Relaxed structures: Al0.9375Ga0.0625Sb/In0.5Ga0.5As0.875Sb0.125 on GaSb(001)

Each layer is strained to the substrate's lattice, and an alloy is one quasirandom cell.

Bulk In0.5Ga0.5As0.875Sb0.125, strained in its (001) plane (14 As, 8 Ga, 8 In and 2 Sb atoms), relaxed in r2SCAN+rVV10:
32
Lattice="8.6394 0 0 0 8.6394 0 0 0 11.4575" pbc="T T T"
Ga 4.202 4.364 0.602
Ga 0.135 4.46 0.642
In 0.023 8.513 0.737
Ga 4.27 8.589 0.686
Sb 6.48 4.336 1.956
As 2.177 4.448 2.065
As 6.348 8.624 2.065
As 2.273 8.524 2.173
In 2.194 2.195 3.539
Ga 2.212 6.454 3.547
In 6.439 2.111 3.613
In 6.432 6.527 3.635
As 0.129 6.492 4.926
As 0.014 2.139 5.04
As 4.19 6.382 5.037
As 4.299 2.26 5.152
In 0.038 4.352 6.489
Ga 4.277 4.374 6.484
In 0.064 8.599 6.519
In 4.274 8.591 6.495
As 6.36 4.439 7.847
As 2.282 4.328 7.961
As 6.473 8.517 7.955
As 2.187 8.626 8.07
Ga 2.289 2.172 9.287
In 6.349 2.19 9.285
Ga 6.434 6.445 9.326
Ga 2.203 6.461 9.332
As 0.015 6.398 10.596
Sb 0.11 2.246 10.715
As 4.302 6.489 10.713
As 4.199 2.144 10.83

A superlattice of the two layers (23 Al, 21 As, 13 Ga, 12 In and 27 Sb atoms), relaxed in r2SCAN:
96
Lattice="8.6394 0 0 0 8.6394 0 0 0 35.8203" pbc="T T T"
Al 0.023 4.333 0.751
Al 4.291 4.324 0.807
Al 0.047 8.626 0.78
Al 4.27 8.637 0.815
Sb 6.491 4.337 2.299
Sb 6.487 8.623 2.292
Sb 2.149 0.007 2.392
Sb 2.142 4.313 2.357
Al 6.486 2.159 3.841
Al 2.15 2.169 3.921
Al 2.154 6.471 3.904
Al 6.484 6.482 3.871
Sb 4.34 2.163 5.43
Sb 8.616 2.162 5.445
Sb 4.327 6.477 5.433
Sb 8.63 6.478 5.443
Al 4.329 4.321 6.989
Al 8.631 4.323 6.996
Al 4.327 8.638 6.985
Al 8.632 8.637 6.991
Sb 2.16 0.001 8.533
Sb 2.161 4.319 8.537
Sb 6.48 8.632 8.548
Sb 6.479 4.327 8.55
Al 2.158 2.158 10.09
Al 6.484 2.16 10.089
Al 2.159 6.482 10.091
Ga 6.482 6.479 10.09
Sb 4.325 2.155 11.631
Sb 8.637 2.164 11.646
Sb 4.333 6.484 11.633
Sb 8.628 6.477 11.644
Al 4.345 0.003 13.189
Al 8.62 0.002 13.192
Al 4.329 4.317 13.172
Al 8.633 4.319 13.208
Sb 2.165 0 14.701
Sb 2.181 4.32 14.73
Sb 6.481 0.012 14.785
Sb 6.461 4.308 14.757
Al 2.18 2.143 16.264
Al 2.182 6.496 16.259
Al 6.462 6.466 16.311
Al 6.463 2.175 16.358
Sb 0.047 2.214 17.82
Sb 0.026 6.434 17.784
Sb 4.275 2.131 17.898
Sb 4.297 6.507 17.862
Ga 0.139 4.341 19.358
Ga 4.202 4.336 19.363
In 0.019 8.626 19.511
Ga 4.294 8.62 19.479
Sb 6.493 4.312 20.712
As 2.168 4.403 20.815
As 6.361 0.005 20.868
As 2.274 8.553 20.943
In 2.201 2.193 22.347
Ga 2.193 6.447 22.287
In 6.436 2.125 22.417
In 6.454 6.512 22.389
As 0.134 6.489 23.703
As 0.015 2.142 23.837
As 4.191 6.373 23.776
As 4.301 2.26 23.955
In 0.041 4.356 25.275
Ga 4.274 4.383 25.262
In 0.063 8.594 25.304
In 4.274 8.573 25.266
As 6.356 4.443 26.627
As 2.285 4.334 26.745
As 6.468 8.513 26.74
As 2.19 8.624 26.854
Ga 2.291 2.177 28.071
In 6.345 2.193 28.07
Ga 6.43 6.441 28.111
Ga 2.203 6.46 28.121
As 0.013 6.389 29.378
Sb 0.11 2.262 29.503
As 4.3 6.486 29.505
As 4.196 2.15 29.625
Ga 4.199 4.369 30.864
Ga 0.134 4.471 30.91
Ga 4.265 8.586 30.932
In 0.019 8.511 30.953
Sb 6.474 4.345 32.231
As 2.178 4.461 32.342
As 6.359 8.614 32.291
As 2.251 8.511 32.403
In 6.457 2.087 33.845
In 2.172 2.174 33.762
Ga 2.202 6.478 33.834
In 6.432 6.549 33.901
As 0.02 2.143 35.318
As 0.113 6.497 35.253
As 4.198 6.483 35.34
As 4.291 2.158 35.359
